Relaxed point defects in BaPtSn3 (I4mm)

Each is one defect in a periodic cell, named by the atoms that it adds and removes. Nearby atoms may have rearranged, and its site needn't be the most stable one. Unless it was free, the lattice is the bulk crystal's, which may come from another functional.

One Ba vacancy (Ba9Pt10Sn30), relaxed in r2SCAN:
49
Lattice="-9.874 4.937 0 -4.937 -9.874 0 -4.937 4.937 11.144" pbc="T T T"
Ba -9.851 -4.958 -0.001
Ba -4.914 -4.921 0.001
Ba -9.892 -0.02 0.001
Sn -7.305 -7.484 0.904
Sn -12.414 -2.563 0.901
Sn -2.388 -2.375 0.907
Sn -7.493 2.55 0.904
Sn -7.401 -2.468 0.955
Sn -14.795 -2.498 2.748
Sn -12.343 -0.003 2.75
Sn -9.874 2.498 2.746
Sn -4.93 2.47 2.743
Sn -7.409 -4.96 2.773
Sn -12.369 -4.944 2.763
Sn -9.893 -2.468 2.763
Sn -4.912 -2.469 2.759
Sn -7.404 0.026 2.771
Sn -2.441 0.014 2.756
Pt -9.885 -4.937 3.872
Pt -14.81 -0.012 3.86
Pt -9.875 0.013 3.86
Pt -4.927 -0.001 3.861
Pt -9.876 4.936 3.924
Ba -12.331 2.475 5.55
Ba -12.343 -2.48 5.58
Ba -7.406 -2.476 5.57
Ba -7.402 2.481 5.58
Ba -12.338 7.402 5.58
Sn -9.868 -4.94 6.527
Sn -14.829 0.004 6.507
Sn -9.875 -0.028 6.508
Sn -4.928 0.031 6.509
Sn -9.839 4.932 6.56
Sn -14.81 -2.458 8.333
Sn -12.338 0.016 8.317
Sn -7.4 -0.001 8.309
Sn -14.796 2.473 8.326
Sn -9.89 2.455 8.342
Sn -12.343 4.923 8.33
Sn -17.326 -0.001 8.437
Sn -9.869 -2.522 8.45
Sn -4.94 2.525 8.454
Sn -7.335 4.939 8.453
Pt -12.371 -2.425 9.428
Pt -7.444 2.43 9.431
Pt -17.237 2.501 9.424
Pt -12.348 2.466 9.449
Pt -12.312 7.369 9.429
Ba -9.891 4.959 11.14

One Pt vacancy (Ba10Pt9Sn30), relaxed in r2SCAN:
49
Lattice="-9.874 4.937 0 -4.937 -9.874 0 -4.937 4.937 11.144" pbc="T T T"
Sn -7.406 -7.432 0.941
Sn -12.367 -2.467 0.944
Sn -2.441 -2.471 0.94
Sn -7.4 2.493 0.939
Sn -7.404 -2.466 0.954
Sn -7.395 -4.955 2.761
Sn -12.403 -4.921 2.84
Sn -14.817 -2.516 2.825
Sn -9.893 -2.482 2.755
Sn -4.917 -2.452 2.754
Sn -12.342 0.002 2.765
Sn -7.419 0.021 2.757
Sn -2.423 -0.016 2.83
Sn -9.857 2.521 2.83
Sn -4.935 2.467 2.759
Pt -9.872 -4.943 3.853
Pt -14.806 0.01 3.854
Pt -9.879 -0.008 3.856
Pt -4.947 0.005 3.858
Ba -7.421 -7.391 5.578
Ba -7.402 -2.469 5.555
Ba -12.327 -2.45 5.581
Ba -7.39 2.447 5.581
Ba -12.36 2.452 5.584
Sn -9.869 -4.937 6.512
Sn -14.807 0.006 6.516
Sn -9.872 -0.007 6.516
Sn -4.943 0.001 6.518
Sn -9.875 4.938 6.474
Sn -14.81 -2.49 8.347
Sn -9.874 -2.463 8.338
Sn -17.27 0.006 8.328
Sn -12.339 0 8.349
Sn -7.406 -0.003 8.346
Sn -14.818 2.472 8.348
Sn -9.878 2.489 8.345
Sn -4.937 2.466 8.342
Sn -12.319 4.94 8.339
Sn -7.434 4.934 8.324
Pt -12.339 -2.474 9.434
Pt -17.285 2.466 9.438
Pt -12.349 2.471 9.438
Pt -7.406 2.47 9.434
Pt -12.342 7.412 9.432
Ba -9.879 -4.937 11.093
Ba -14.811 0.005 11.13
Ba -9.885 0.004 11.13
Ba -14.795 4.936 11.13
Ba -9.873 4.927 11.122

One Sn vacancy (Ba10Pt10Sn29), relaxed in r2SCAN:
49
Lattice="-9.874 4.937 0 -4.937 -9.874 0 -4.937 4.937 11.144" pbc="T T T"
Ba -4.947 0.001 0.016
Sn -12.337 -2.471 0.934
Sn -7.407 -7.407 0.957
Sn -7.405 -2.462 0.954
Sn -2.483 -2.463 0.953
Sn -7.397 2.459 0.953
Sn -12.296 -4.94 2.764
Sn -7.393 -4.931 2.794
Sn -9.874 -2.484 2.784
Sn -4.944 -2.456 2.795
Sn -14.799 -2.421 2.76
Sn -12.346 -0.006 2.785
Sn -7.428 -0.003 2.803
Sn -2.52 0.006 2.779
Sn -9.879 2.419 2.758
Sn -4.934 2.469 2.8
Pt -9.875 4.937 3.625
Pt -9.849 -4.945 3.901
Pt -14.804 0.027 3.897
Pt -9.888 -0.029 3.898
Pt -4.97 0.007 3.901
Ba -12.368 -2.508 5.57
Ba -7.409 -2.471 5.607
Ba -12.321 2.508 5.572
Ba -7.458 2.495 5.574
Ba -12.294 7.38 5.577
Sn -14.778 -0.016 6.547
Sn -9.913 0.018 6.548
Sn -9.887 -4.967 6.553
Sn -4.928 0.034 6.551
Sn -14.806 -2.572 8.292
Sn -7.443 0.017 8.35
Sn -9.88 2.574 8.292
Sn -12.24 4.938 8.286
Sn -7.525 4.937 8.277
Sn -9.895 -2.493 8.351
Sn -17.233 -0.016 8.352
Sn -12.344 0.001 8.382
Sn -14.797 2.503 8.354
Sn -4.94 2.466 8.379
Pt -17.283 2.468 9.426
Pt -12.35 -2.475 9.462
Pt -12.336 2.474 9.459
Pt -7.412 2.479 9.459
Pt -12.338 7.396 9.457
Ba -9.89 -4.935 11.086
Ba -14.808 -0.016 11.137
Ba -9.873 0.019 11.135
Ba -14.802 4.933 11.134
